Relaxed structures from a DFT study of these cases:
- Sn on Ga's site with added H near the interface of amorphous SiO2 on amorphous InGaZnO4
- Sn on Ga's site near the interface of amorphous SiO2 on amorphous InGaZnO4

They can include metastable forms and reference structures, such as a clean host or a free molecule. Learned potentials proposed many of the starting structures, and made any amorphous part.

A periodic cell (Ga19In20O150Si35SnZn20, net moment 1 μB), relaxed in r2SCAN:
245
Lattice="11 0 0 0 11 0 0 0 26.3236" pbc="T T T"
Si 9.315 10.061 0.107
O 4.746 10.288 0.054
O 7.622 9.961 0.161
O 9.772 0.533 0.43
O 6.726 1.881 0.393
O 1.549 7.471 0.496
Zn 8.847 2.13 0.572
O 4.641 3.733 0.56
Zn 0.452 5.781 0.561
Ga 6.28 0.145 0.722
O 2.16 2.491 0.713
O 2.093 10.414 0.798
In 5.396 5.79 0.92
O 9.549 6.014 0.982
O 6.622 7.474 1.151
O 9.985 9.023 1.189
In 8.609 7.548 1.895
Ga 0.934 8.712 1.884
Zn 3.014 3.86 1.959
O 9.049 3.236 2.14
In 1.905 0.994 2.187
O 1.079 4.719 2.16
O 6.071 10.771 2.488
O 4.303 5.392 2.673
Zn 4.634 9.359 2.684
Ga 10.7 3.599 2.817
O 2.724 8.445 2.821
O 6.005 2.839 3.141
O 10.995 7.452 3.067
O 0.738 10.222 3.139
O 0.439 1.998 3.296
O 3.523 10.922 3.308
Zn 7.857 2.434 3.389
O 3.14 2.526 3.437
Zn 3.684 6.983 3.736
O 8.157 8.498 3.703
Ga 5.557 4.501 3.78
Zn 0.86 5.884 3.847
O 7.012 5.643 3.91
Zn 7.411 10.256 3.861
In 5.047 1.197 4.001
Ga 2.266 9.834 4.139
O 8.554 0.812 4.195
O 5.138 8.22 4.262
O 10.392 4.517 4.463
In 10.638 0.586 4.627
In 9.993 8.172 4.741
O 2.435 6.137 4.943
Zn 6.821 7.393 4.899
Ga 2.571 2.189 5.17
In 8.416 4.876 5.287
O 6.182 10.881 5.281
O 1.744 0.545 5.387
O 4.772 4.572 5.446
O 7.259 3.138 5.568
O 2.685 9.019 5.704
O 10.523 9.829 5.764
O 4.266 1.865 5.915
O 8.645 6.908 5.888
Zn 5.026 9.319 5.965
O 0.242 7.02 6.097
Zn 10.892 3.579 6.241
In 7.895 1.233 6.321
O 10.091 1.817 6.294
O 1.873 3.54 6.275
Ga 3.167 4.962 6.291
Ga 1.964 7.522 6.5
Ga 5.643 3.504 6.735
O 6.242 7.938 6.936
O 9.442 4.641 7.225
In 2.01 10.477 7.256
O 3.05 6.375 7.454
O 8.129 10.554 7.522
O 6.142 1.832 7.626
Sn 9.938 6.596 7.557
Zn 9.995 9.913 7.624
O 4.264 10.134 7.59
Ga 4.52 0.959 7.676
O 6.595 4.909 7.671
O 4.009 3.893 7.898
Ga 7.439 8.908 7.931
O 2.758 1.252 8.214
O 1.568 8.584 8.166
Zn 10.364 1.654 8.327
Zn 5.654 6.596 8.36
O 9.168 8.226 8.396
O 8.499 2.203 8.476
Ga 2.405 3.023 8.457
O 0.335 10.99 8.454
Ga 7.939 3.989 8.61
O 0.569 3.2 8.782
O 0.397 6.061 8.84
Ga 6.846 1.442 9.421
In 2.315 6.963 9.414
O 4.366 7.631 9.494
O 5.047 0.716 9.707
O 6.816 9.117 9.65
Zn 4.851 4.107 9.838
Ga 10.783 4.56 9.754
O 8.952 4.993 9.836
In 4.742 9.617 9.782
O 6.638 3.289 9.94
Zn 0.931 9.657 9.982
O 3.143 3.048 10.251
O 6.279 6.099 10.431
O 3.489 5.563 10.597
O 2.831 10.13 10.753
O 10.323 10.365 10.835
O 7.699 0.705 10.89
In 8.387 9.62 10.913
In 3.15 1.138 10.977
O 1.383 8.008 11.082
Ga 7.93 5.858 11.208
Ga 4.784 6.735 11.331
O 9.784 2.595 11.389
O 0.546 4.968 11.374
Zn 2.386 4.267 11.553
O 8.97 7.311 11.656
Ga 10.573 0.943 11.787
In 7.739 2.671 11.819
O 1.273 1.636 11.96
O 4.756 8.51 12.044
O 5.708 2.526 12.361
In 0.145 6.922 12.357
O 7.627 4.658 12.577
Zn 10.571 3.86 12.67
In 2.69 8.947 12.736
O 7.578 9.477 12.832
O 3.603 1.118 13.059
O 4.571 5.731 13.091
O 9.924 0.097 13.372
O 2.187 6.879 13.399
Si 5.106 1.546 13.544
O 2.456 4.178 13.482
Ga 5.755 9.207 13.529
Zn 8.511 7.899 13.557
O 5.93 0.142 13.653
Zn 7.908 0.227 13.672
O 10.221 5.534 13.661
O 10.403 8.428 13.672
O 1.365 10.202 13.75
In 5.961 4.228 13.897
Si 3.116 5.636 13.909
In 1.894 2.025 13.991
O 8.21 2.12 14.004
Si 10.824 9.928 14.116
O 10.848 2.693 14.17
O 6.633 7.757 14.397
O 4.072 9.223 14.51
O 5.099 2.54 14.792
Si 9.446 2.564 14.988
Si 9.745 5.476 15.205
O 8.647 6.675 15.427
O 9.071 4.048 15.538
O 6.362 5.303 15.54
O 3.419 5.667 15.499
Si 6.989 6.743 15.627
O 10.347 10.063 15.675
O 2.104 2.036 15.97
O 0.032 5.697 16.139
Si 4.042 9.699 16.078
O 9.681 1.567 16.232
O 5.37 10.597 16.276
O 2.731 10.531 16.497
O 7.884 10.752 16.49
Si 9.486 0.016 16.651
Si 3.586 5.124 17.021
O 6.63 7.42 17.046
Si 2.466 1.018 17.135
O 4.396 3.751 17.066
O 4.196 8.467 17.1
Si 6.499 0.187 17.247
O 6.314 1.789 17.385
O 2.087 4.948 17.634
Si 0.573 5.512 17.637
Si 4.966 2.532 17.93
Si 5.24 7.511 17.879
O 3.79 1.422 18
O 4.441 6.12 17.981
O 1.266 0.954 18.216
O 9.936 10.753 18.171
O 0.556 6.997 18.29
O 10.582 4.54 18.48
O 6.434 10.549 18.736
Si 10.92 0.709 19.042
O 10.061 2.061 19.286
O 5.717 8.086 19.327
O 5.365 3.089 19.408
O 2.591 8.108 19.614
Si 1.146 7.38 19.73
Si 10.335 3.572 19.751
Si 5.851 9.61 19.907
O 3.124 4.006 20.409
O 4.328 9.966 20.354
O 0.283 0.028 20.453
O 0.154 8.393 20.509
O 1.337 6.023 20.576
O 0.656 3.506 20.669
Si 4.704 3.846 20.655
O 9.11 4.118 20.686
O 5.264 5.357 20.86
Si 3.321 8.822 20.881
Si 1.778 4.563 21.079
Si 0.598 9.724 21.335
O 6.725 9.766 21.25
O 2.166 9.572 21.728
O 4.042 7.65 21.756
O 4.954 3.003 22.013
Si 5.014 6.397 22.073
Si 8.818 3.956 22.269
O 6.479 6.954 22.422
O 7.534 3.02 22.518
O 1.934 4.684 22.676
O 10.807 9.83 22.717
O 8.899 8.027 22.848
Si 6.737 10.352 22.781
O 6.061 0.821 22.86
Si 6.101 2.42 22.984
O 10.157 3.408 22.987
O 8.534 5.395 23.024
O 8.312 10.589 23.125
Si 7.851 6.87 23.227
O 4.381 5.547 23.33
Si 9.425 9.464 23.421
O 6.055 9.354 23.83
Si 2.926 5.04 23.885
O 5.773 2.876 24.508
Si 10.57 3.42 24.559
O 2.354 6.331 24.699
O 0.74 2.334 24.803
O 2.972 3.681 24.782
O 7.574 6.912 24.835
O 9.705 9.396 25.002
O 2.988 0.904 25.113
O 2.832 9.071 25.059
O 10.902 4.91 25.155
O 9.132 3.147 25.304
Si 2.247 2.352 25.418
In 8.703 5.245 25.626
In 6.171 8.443 25.631
Si 2.748 7.558 25.685
Si 3.147 10.458 25.886
Si 5.946 3.198 26.083
O 4.3 7.259 26.164
O 6.875 4.537 26.309

A periodic cell (Ga19In20O150Si35SnZn20, charge +1), relaxed in r2SCAN:
245
Lattice="11 0 0 0 11 0 0 0 26.3236" pbc="T T T"
O 6.892 4.527 0.007
Si 9.329 10.068 0.125
O 4.746 10.268 0.1
O 7.635 9.946 0.188
O 6.731 1.872 0.412
O 9.772 0.535 0.49
O 1.565 7.458 0.515
Zn 8.851 2.136 0.586
O 4.655 3.732 0.577
Zn 0.454 5.779 0.573
Ga 6.292 0.135 0.735
O 2.175 2.481 0.732
O 2.087 10.392 0.82
In 5.408 5.782 0.913
O 9.545 6.015 0.99
O 6.613 7.478 1.169
O 10.005 9.02 1.198
In 8.605 7.564 1.869
Ga 0.96 8.719 1.878
Zn 3.037 3.848 1.963
In 1.915 0.988 2.198
O 9.066 3.231 2.169
O 1.093 4.712 2.176
O 6.089 10.769 2.506
O 4.334 5.392 2.684
Zn 4.652 9.359 2.682
Ga 10.718 3.593 2.836
O 2.762 8.444 2.829
O 0.035 7.45 3.073
O 6.026 2.83 3.161
O 0.757 10.213 3.159
O 0.465 1.997 3.325
O 3.538 10.923 3.318
Zn 7.875 2.419 3.404
O 3.162 2.525 3.452
Zn 3.715 6.982 3.746
O 8.179 8.491 3.698
Ga 5.576 4.493 3.791
O 7.031 5.633 3.935
Zn 0.892 5.88 3.85
Zn 7.431 10.249 3.872
In 5.064 1.19 4.014
Ga 2.29 9.825 4.146
O 8.574 0.803 4.216
O 5.168 8.222 4.279
O 10.407 4.514 4.481
In 10.66 0.58 4.644
In 10.019 8.168 4.726
O 2.464 6.133 4.95
Zn 6.846 7.391 4.908
Ga 2.589 2.179 5.18
In 8.434 4.869 5.301
O 6.207 10.877 5.295
O 1.761 0.536 5.406
O 4.793 4.566 5.456
O 7.286 3.134 5.579
O 2.705 9.014 5.711
O 10.507 9.823 5.767
O 4.285 1.858 5.924
O 8.673 6.904 5.878
Zn 5.051 9.317 5.98
O 0.265 7.021 6.087
In 7.919 1.231 6.339
O 10.112 1.815 6.308
O 1.893 3.537 6.279
Zn 10.914 3.574 6.257
Ga 3.19 4.956 6.301
Ga 1.985 7.516 6.504
Ga 5.663 3.503 6.747
O 6.274 7.94 6.955
O 9.466 4.649 7.225
In 2.039 10.469 7.272
O 3.058 6.366 7.464
Sn 9.965 6.594 7.544
O 8.151 10.555 7.542
O 6.161 1.832 7.632
Zn 10.018 9.908 7.636
O 4.284 10.131 7.598
Ga 4.539 0.956 7.691
O 6.619 4.913 7.67
O 4.027 3.89 7.904
Ga 7.461 8.913 7.956
O 2.773 1.253 8.217
O 1.573 8.58 8.16
Zn 10.38 1.651 8.346
Zn 5.681 6.6 8.385
O 9.189 8.21 8.376
O 8.518 2.213 8.479
Ga 2.421 3.022 8.464
O 0.355 10.987 8.458
Ga 7.945 3.992 8.629
O 0.583 3.209 8.777
O 0.409 6.062 8.832
Ga 6.856 1.45 9.43
In 2.326 6.976 9.419
O 4.379 7.64 9.494
O 5.059 0.716 9.707
O 6.845 9.117 9.675
Ga 10.791 4.565 9.757
O 8.963 5.017 9.826
In 4.765 9.619 9.814
O 6.648 3.295 9.944
Zn 4.861 4.106 9.861
Zn 0.934 9.672 10.007
O 3.151 3.051 10.255
O 6.284 6.101 10.429
O 3.495 5.568 10.592
O 2.84 10.136 10.754
O 10.32 10.389 10.833
O 7.705 0.712 10.89
In 3.148 1.144 10.988
In 8.389 9.643 10.97
O 1.387 8.015 11.079
Ga 7.937 5.866 11.215
Ga 4.79 6.737 11.343
O 9.786 2.611 11.386
O 0.553 4.981 11.371
Zn 2.393 4.274 11.558
O 8.966 7.325 11.664
Ga 10.573 0.96 11.806
In 7.745 2.659 11.849
O 1.276 1.65 11.96
O 4.768 8.521 12.04
O 5.707 2.53 12.356
In 0.156 6.933 12.367
O 7.63 4.659 12.574
Zn 10.576 3.875 12.674
In 2.701 8.958 12.753
O 7.593 9.489 12.885
O 3.602 1.121 13.061
O 4.577 5.735 13.085
O 9.918 0.103 13.377
O 2.198 6.888 13.393
Si 5.106 1.552 13.543
O 2.459 4.188 13.481
Ga 5.759 9.21 13.547
Zn 8.519 7.892 13.581
O 5.929 0.149 13.655
O 10.23 5.547 13.664
O 10.412 8.439 13.67
O 1.367 10.218 13.739
Zn 7.906 0.221 13.788
In 5.967 4.233 13.907
Si 3.124 5.643 13.913
In 1.898 2.034 14.002
O 8.212 2.129 14.02
Si 10.829 9.939 14.119
O 10.85 2.697 14.162
O 6.616 7.739 14.389
O 4.072 9.225 14.513
O 5.097 2.548 14.788
Si 9.456 2.578 14.996
Si 9.754 5.492 15.212
O 8.646 6.689 15.416
O 9.082 4.062 15.54
O 3.432 5.669 15.498
O 6.375 5.296 15.551
Si 6.985 6.744 15.631
O 10.356 10.074 15.678
O 2.103 2.043 15.977
O 0.032 5.719 16.15
Si 4.042 9.701 16.087
O 9.697 1.579 16.236
O 5.378 10.591 16.274
O 2.732 10.539 16.492
O 7.888 10.777 16.454
Si 9.493 0.029 16.654
Si 3.59 5.124 17.026
O 6.628 7.429 17.043
Si 2.463 1.021 17.142
O 4.397 3.75 17.069
O 4.194 8.469 17.106
Si 6.503 0.188 17.246
O 6.31 1.788 17.389
O 2.088 4.95 17.629
Si 0.577 5.52 17.648
Si 4.964 2.533 17.94
Si 5.241 7.514 17.885
O 3.786 1.424 18.008
O 4.446 6.12 17.982
O 1.256 0.949 18.214
O 9.92 10.764 18.177
O 0.568 7.002 18.308
O 10.586 4.547 18.488
O 6.458 10.538 18.729
Si 10.913 0.714 19.05
O 10.059 2.069 19.294
O 5.724 8.085 19.332
O 5.367 3.091 19.416
O 2.604 8.106 19.63
Si 1.158 7.381 19.748
Si 10.339 3.579 19.761
Si 5.864 9.61 19.908
O 3.129 4.006 20.418
O 4.342 9.972 20.353
O 0.277 0.031 20.458
O 0.166 8.395 20.525
O 1.347 6.025 20.597
O 0.66 3.507 20.678
Si 4.71 3.852 20.663
O 9.121 4.13 20.706
O 5.266 5.365 20.869
Si 3.333 8.832 20.89
Si 1.784 4.561 21.09
Si 0.608 9.731 21.342
O 6.732 9.766 21.258
O 2.178 9.588 21.732
O 4.057 7.665 21.774
O 4.964 3.014 22.025
Si 5.02 6.403 22.083
Si 8.831 3.96 22.287
O 6.489 6.95 22.441
O 7.546 3.027 22.537
O 1.942 4.669 22.691
O 10.818 9.837 22.728
Si 6.742 10.357 22.785
O 6.069 0.827 22.864
O 8.91 8.03 22.879
Si 6.11 2.424 22.99
O 10.169 3.407 23.005
O 8.548 5.394 23.064
O 8.317 10.591 23.137
Si 7.859 6.873 23.246
O 4.386 5.551 23.343
Si 9.437 9.474 23.431
O 6.056 9.368 23.846
Si 2.937 5.027 23.893
O 5.783 2.872 24.522
Si 10.581 3.41 24.575
O 2.359 6.31 24.721
O 0.748 2.322 24.828
O 2.986 3.668 24.797
O 7.575 6.915 24.858
O 9.723 9.425 25.016
O 2.997 0.889 25.145
O 2.841 9.057 25.078
O 10.911 4.899 25.181
O 9.141 3.139 25.319
Si 2.259 2.342 25.433
In 8.714 5.24 25.619
In 6.174 8.44 25.631
Si 2.758 7.541 25.695
Si 3.151 10.44 25.908
Si 5.958 3.191 26.093
O 4.313 7.248 26.172

A periodic cell (Ga19In20O150Si35SnZn20, charge +1), relaxed in HSE06:
245
Lattice="11 0 0 0 11 0 0 0 26.3236" pbc="T T T"
O 4.74 10.298 0.035
Si 9.307 10.062 0.089
O 7.615 9.946 0.172
O 9.753 0.53 0.417
O 6.712 1.88 0.407
Zn 8.847 2.135 0.527
O 1.559 7.477 0.508
O 4.645 3.743 0.555
Zn 0.423 5.804 0.565
Ga 6.269 0.138 0.707
O 2.167 2.478 0.712
O 2.11 10.412 0.81
In 5.381 5.785 0.889
O 9.512 6.041 0.978
O 6.605 7.464 1.115
O 9.981 9.033 1.178
In 8.574 7.597 1.824
Ga 0.961 8.722 1.88
Zn 3.021 3.842 1.951
O 9.068 3.211 2.128
In 1.91 0.99 2.184
O 1.063 4.711 2.16
O 6.061 10.767 2.478
O 4.336 5.395 2.671
Zn 4.627 9.371 2.707
Ga 10.704 3.583 2.818
O 2.752 8.455 2.833
O 0.037 7.461 3.062
O 0.752 10.222 3.13
O 6.004 2.823 3.183
O 0.442 1.983 3.295
Zn 7.857 2.414 3.343
O 3.518 10.932 3.334
O 3.13 2.519 3.436
Zn 3.694 6.981 3.744
O 8.161 8.493 3.661
Ga 5.551 4.488 3.796
Zn 0.87 5.875 3.836
Zn 7.417 10.263 3.844
O 7.007 5.613 3.947
In 5.044 1.186 4.013
Ga 2.261 9.838 4.147
O 8.551 0.822 4.199
O 5.152 8.218 4.283
O 10.375 4.5 4.46
In 10.632 0.591 4.623
In 9.992 8.161 4.689
O 2.441 6.132 4.944
Zn 6.836 7.384 4.881
Ga 2.564 2.166 5.165
In 8.422 4.864 5.288
O 6.193 10.883 5.271
O 1.721 0.531 5.395
O 4.759 4.553 5.457
O 7.264 3.153 5.601
O 2.664 9.02 5.708
O 10.457 9.825 5.701
O 8.666 6.896 5.838
O 4.251 1.837 5.901
Zn 5.057 9.321 5.98
O 0.242 7.048 6.07
O 1.865 3.532 6.239
Zn 10.89 3.57 6.247
In 7.894 1.25 6.322
O 10.081 1.813 6.292
Ga 3.152 4.946 6.294
Ga 1.963 7.519 6.499
Ga 5.647 3.521 6.752
O 6.276 7.954 6.963
O 9.447 4.673 7.212
In 2.012 10.469 7.264
O 2.999 6.347 7.462
Sn 9.949 6.606 7.507
O 8.139 10.569 7.499
O 6.121 1.841 7.62
Zn 9.999 9.911 7.573
O 4.263 10.139 7.585
Ga 4.503 0.963 7.665
O 6.585 4.915 7.694
O 3.984 3.871 7.896
Ga 7.455 8.941 7.949
O 2.739 1.247 8.178
O 1.573 8.587 8.158
Zn 10.346 1.651 8.338
O 9.172 8.212 8.325
Zn 5.705 6.629 8.409
O 0.319 10.974 8.44
O 8.479 2.223 8.464
Ga 2.391 3.002 8.472
Ga 7.914 3.992 8.635
O 0.557 3.223 8.755
O 0.373 6.093 8.815
Ga 6.802 1.474 9.417
In 2.315 6.984 9.412
O 4.361 7.651 9.495
O 5.017 0.72 9.693
Ga 10.778 4.593 9.726
O 6.831 9.158 9.66
Zn 4.816 4.083 9.837
O 8.948 4.984 9.833
In 4.735 9.629 9.78
O 6.612 3.302 9.945
Zn 0.907 9.664 10.011
O 3.111 3.023 10.258
O 6.298 6.149 10.435
O 3.499 5.565 10.572
O 2.833 10.136 10.76
O 10.296 10.395 10.847
O 7.663 0.735 10.856
In 3.141 1.133 11.03
In 8.348 9.713 10.966
O 1.377 7.996 11.078
Ga 7.937 5.85 11.217
Ga 4.787 6.735 11.336
O 9.773 2.561 11.423
O 0.534 4.971 11.35
Zn 2.378 4.29 11.544
O 8.98 7.284 11.677
Ga 10.581 0.935 11.861
In 7.74 2.636 11.853
O 1.28 1.619 12.004
O 4.748 8.503 12.055
O 5.716 2.511 12.361
In 0.136 6.921 12.363
O 7.615 4.632 12.558
Zn 10.562 3.858 12.663
In 2.696 8.924 12.757
O 7.58 9.492 12.867
O 3.608 1.143 13.085
O 4.574 5.719 13.075
O 9.921 0.062 13.412
O 2.201 6.869 13.382
O 2.465 4.183 13.47
Ga 5.753 9.201 13.544
Si 5.12 1.549 13.555
Zn 8.512 7.891 13.559
O 5.928 0.142 13.67
O 10.242 5.522 13.666
O 10.405 8.405 13.689
O 1.364 10.151 13.746
Zn 7.904 0.196 13.858
In 5.971 4.233 13.897
Si 3.128 5.633 13.906
In 1.914 2.072 14.021
O 8.233 2.108 14.024
Si 10.833 9.896 14.143
O 10.861 2.688 14.162
O 6.64 7.754 14.402
O 4.08 9.221 14.519
O 5.127 2.556 14.786
Si 9.472 2.561 14.997
Si 9.762 5.473 15.21
O 8.655 6.663 15.414
O 9.099 4.042 15.544
O 6.376 5.303 15.526
O 3.433 5.653 15.489
Si 7.004 6.737 15.628
O 10.358 10.04 15.701
O 2.1 2.009 15.988
O 0.037 5.713 16.147
Si 4.057 9.692 16.089
O 9.722 1.557 16.229
O 5.385 10.59 16.281
O 7.893 10.79 16.446
O 2.748 10.518 16.508
Si 9.502 0.015 16.659
Si 3.594 5.123 17.019
O 6.653 7.407 17.047
O 4.386 3.741 17.072
O 4.224 8.456 17.096
Si 6.508 0.19 17.248
Si 2.467 0.995 17.153
O 6.303 1.784 17.401
O 2.093 4.968 17.624
Si 0.579 5.524 17.644
Si 4.954 2.528 17.944
Si 5.263 7.502 17.878
O 3.783 1.417 18.014
O 4.46 6.114 17.966
O 1.265 0.906 18.226
O 9.914 10.758 18.184
O 0.558 7.004 18.302
O 10.593 4.546 18.48
O 6.476 10.529 18.723
Si 10.914 0.701 19.053
O 10.079 2.067 19.276
O 5.739 8.08 19.321
O 5.35 3.091 19.416
O 2.595 8.117 19.611
Si 10.338 3.577 19.746
Si 1.156 7.384 19.737
Si 5.871 9.604 19.895
O 4.348 9.964 20.329
O 3.116 3.986 20.444
O 0.257 0.026 20.468
O 0.169 8.391 20.523
O 1.361 6.027 20.576
O 0.646 3.52 20.677
Si 4.698 3.842 20.667
O 9.105 4.11 20.674
O 5.244 5.358 20.862
Si 3.33 8.836 20.866
Si 1.772 4.566 21.09
O 6.733 9.772 21.242
Si 0.609 9.726 21.339
O 4.045 7.667 21.748
O 2.183 9.6 21.71
O 4.971 3.006 22.021
Si 4.999 6.404 22.066
Si 8.82 3.961 22.256
O 6.465 6.948 22.427
O 7.547 3.021 22.524
O 1.91 4.695 22.689
O 10.83 9.808 22.732
O 8.893 8.026 22.838
Si 6.756 10.358 22.765
O 6.082 0.824 22.862
Si 6.117 2.419 22.983
O 10.16 3.427 22.982
O 8.531 5.399 23.004
O 8.333 10.589 23.1
Si 7.847 6.868 23.207
O 4.355 5.562 23.324
Si 9.432 9.457 23.405
O 6.082 9.367 23.826
Si 2.913 5.043 23.884
O 5.788 2.869 24.511
Si 10.561 3.448 24.55
O 2.347 6.322 24.722
O 0.722 2.362 24.823
O 2.964 3.681 24.782
O 7.572 6.907 24.818
O 9.685 9.39 24.992
O 2.958 0.901 25.109
O 2.822 9.07 25.064
O 10.874 4.933 25.162
O 9.121 3.177 25.288
Si 2.234 2.355 25.414
In 8.691 5.258 25.615
In 6.171 8.435 25.597
Si 2.746 7.559 25.685
Si 3.141 10.46 25.878
Si 5.949 3.199 26.079
O 4.3 7.262 26.156
O 6.871 4.538 26.316

A periodic cell (Ga19In20O150Si35SnZn20, net moment 1 μB), relaxed in HSE06:
245
Lattice="11 0 0 0 11 0 0 0 26.3236" pbc="T T T"
O 4.748 10.316 0.001
Si 9.301 10.056 0.082
O 7.61 9.96 0.153
O 9.759 0.528 0.37
O 6.715 1.888 0.394
Zn 8.85 2.13 0.523
O 4.64 3.746 0.545
O 1.554 7.489 0.499
Zn 0.432 5.806 0.56
Ga 6.265 0.148 0.703
O 2.162 2.486 0.701
O 2.124 10.435 0.797
In 5.381 5.793 0.905
O 9.528 6.04 0.979
O 6.628 7.457 1.103
O 9.97 9.036 1.176
In 8.59 7.58 1.862
Ga 0.945 8.716 1.895
Zn 3.007 3.855 1.954
O 9.062 3.218 2.109
In 1.91 0.996 2.181
O 1.062 4.719 2.15
O 6.051 10.772 2.467
O 4.314 5.397 2.667
Zn 4.618 9.375 2.715
Ga 10.697 3.591 2.807
O 2.725 8.458 2.833
O 0.005 7.464 3.065
O 0.743 10.232 3.118
O 5.994 2.836 3.17
O 0.431 1.987 3.277
Zn 7.85 2.433 3.34
O 3.512 10.934 3.331
O 3.121 2.523 3.429
Zn 3.675 6.985 3.743
O 8.15 8.503 3.676
Ga 5.543 4.499 3.795
Zn 0.85 5.88 3.841
Zn 7.406 10.272 3.842
O 6.999 5.627 3.929
In 5.038 1.198 4.008
Ga 2.247 9.848 4.148
O 8.543 0.832 4.187
O 5.133 8.219 4.273
O 10.373 4.508 4.45
In 10.622 0.599 4.615
In 9.978 8.167 4.715
O 2.424 6.14 4.945
Zn 6.821 7.391 4.883
Ga 2.554 2.179 5.161
In 8.416 4.875 5.281
O 6.177 10.89 5.265
O 1.716 0.542 5.385
O 4.749 4.565 5.456
O 7.249 3.162 5.599
O 2.654 9.028 5.71
O 10.488 9.834 5.711
O 4.242 1.849 5.897
O 8.649 6.904 5.859
Zn 5.042 9.326 5.971
O 0.231 7.048 6.091
O 1.856 3.539 6.242
Zn 10.878 3.58 6.238
In 7.883 1.256 6.312
O 10.074 1.819 6.287
Ga 3.14 4.955 6.293
Ga 1.952 7.527 6.505
Ga 5.64 3.528 6.749
O 6.255 7.955 6.954
O 9.433 4.668 7.223
In 1.992 10.479 7.256
O 3.001 6.359 7.462
Sn 9.932 6.611 7.532
O 8.127 10.571 7.487
O 6.112 1.844 7.622
Zn 9.987 9.92 7.574
O 4.254 10.145 7.583
Ga 4.493 0.971 7.653
O 6.572 4.914 7.707
O 3.976 3.877 7.899
Ga 7.445 8.939 7.931
O 2.734 1.25 8.182
O 1.579 8.596 8.176
Zn 10.342 1.658 8.328
Zn 5.694 6.628 8.397
O 9.162 8.232 8.357
O 0.31 10.981 8.446
O 8.472 2.216 8.468
Ga 2.387 3.005 8.476
Ga 7.923 3.994 8.623
O 0.556 3.218 8.771
O 0.373 6.096 8.837
Ga 6.801 1.469 9.412
In 2.315 6.974 9.416
O 4.36 7.644 9.506
O 6.811 9.162 9.643
O 5.014 0.724 9.701
Ga 10.783 4.59 9.735
In 4.721 9.632 9.75
Zn 4.82 4.087 9.825
O 8.949 4.959 9.856
O 6.616 3.299 9.951
Zn 0.913 9.652 9.996
O 3.115 3.021 10.264
O 6.306 6.15 10.447
O 3.505 5.561 10.586
O 2.837 10.131 10.769
O 7.667 0.731 10.859
In 8.353 9.7 10.917
O 10.307 10.374 10.858
In 3.158 1.129 11.028
O 1.384 7.991 11.094
Ga 7.941 5.843 11.221
Ga 4.792 6.736 11.334
O 9.782 2.545 11.437
O 0.539 4.96 11.366
Zn 2.384 4.284 11.548
O 8.995 7.269 11.682
In 7.745 2.648 11.828
Ga 10.593 0.919 11.853
O 1.29 1.606 12.014
O 4.747 8.491 12.073
O 5.729 2.508 12.377
In 0.138 6.91 12.365
O 7.623 4.629 12.571
Zn 10.568 3.844 12.67
In 2.696 8.915 12.745
O 7.577 9.485 12.827
O 3.621 1.139 13.093
O 4.581 5.714 13.09
O 9.939 0.057 13.419
O 2.202 6.86 13.397
O 2.474 4.174 13.48
Zn 8.516 7.9 13.542
Ga 5.76 9.199 13.538
Si 5.131 1.545 13.566
O 5.941 0.136 13.681
O 10.241 5.51 13.674
O 10.407 8.395 13.701
Zn 7.92 0.202 13.766
O 1.376 10.134 13.769
In 5.978 4.228 13.897
Si 3.133 5.627 13.912
In 1.922 2.064 14.02
O 8.242 2.101 14.021
O 10.871 2.685 14.181
Si 10.841 9.884 14.151
O 6.673 7.772 14.419
O 4.093 9.218 14.527
O 5.139 2.55 14.8
Si 9.475 2.548 15
Si 9.766 5.458 15.215
O 8.668 6.65 15.439
O 6.375 5.312 15.524
O 3.432 5.651 15.499
O 9.101 4.028 15.556
Si 7.021 6.738 15.634
O 10.361 10.028 15.709
O 2.112 2.001 15.99
O 0.05 5.691 16.145
Si 4.068 9.689 16.091
O 9.72 1.544 16.236
O 5.388 10.595 16.294
O 2.757 10.509 16.52
O 7.9 10.768 16.49
Si 9.506 0.003 16.666
Si 3.602 5.123 17.025
O 4.395 3.741 17.079
O 6.665 7.4 17.059
O 4.236 8.454 17.103
Si 2.48 0.99 17.155
Si 6.514 0.188 17.261
O 6.317 1.786 17.409
O 2.104 4.967 17.64
Si 0.587 5.516 17.642
Si 4.966 2.526 17.945
Si 5.274 7.499 17.882
O 3.796 1.414 18.016
O 4.468 6.112 17.974
O 1.285 0.906 18.237
O 9.938 10.746 18.189
O 0.555 7 18.294
O 10.601 4.54 18.48
O 6.463 10.538 18.74
Si 10.931 0.694 19.054
O 10.092 2.058 19.274
O 5.744 8.079 19.327
O 5.356 3.087 19.419
O 2.59 8.116 19.606
Si 10.345 3.569 19.744
Si 1.152 7.383 19.729
Si 5.868 9.602 19.904
O 4.344 9.956 20.339
O 3.119 3.99 20.442
O 0.27 0.025 20.474
O 0.165 8.391 20.515
O 1.356 6.025 20.566
O 0.651 3.518 20.678
Si 4.7 3.837 20.669
O 9.104 4.095 20.661
O 5.253 5.349 20.865
Si 3.327 8.825 20.867
Si 1.774 4.569 21.088
O 6.734 9.772 21.246
Si 0.609 9.719 21.342
O 4.039 7.65 21.74
O 2.18 9.583 21.715
O 4.964 2.992 22.019
Si 5.003 6.397 22.066
Si 8.816 3.956 22.245
O 6.464 6.953 22.418
O 7.54 3.017 22.509
O 1.913 4.71 22.683
O 10.828 9.802 22.731
O 8.891 8.025 22.818
Si 6.759 10.354 22.772
O 6.083 0.82 22.867
Si 6.114 2.416 22.984
O 10.154 3.425 22.972
O 8.528 5.401 22.966
O 8.337 10.588 23.098
Si 7.849 6.865 23.195
O 4.36 5.558 23.322
Si 9.429 9.449 23.404
O 6.09 9.354 23.822
Si 2.913 5.054 23.885
O 5.788 2.877 24.505
Si 10.557 3.456 24.542
O 2.352 6.34 24.711
O 0.721 2.371 24.806
O 2.959 3.691 24.774
O 7.582 6.899 24.803
O 9.677 9.366 24.988
O 2.958 0.914 25.085
O 10.874 4.943 25.145
O 2.823 9.082 25.054
O 9.12 3.184 25.281
Si 2.232 2.363 25.407
In 8.69 5.262 25.633
In 6.18 8.437 25.606
Si 2.748 7.574 25.685
Si 3.147 10.476 25.864
Si 5.946 3.206 26.077
O 4.299 7.272 26.157
O 6.866 4.547 26.307
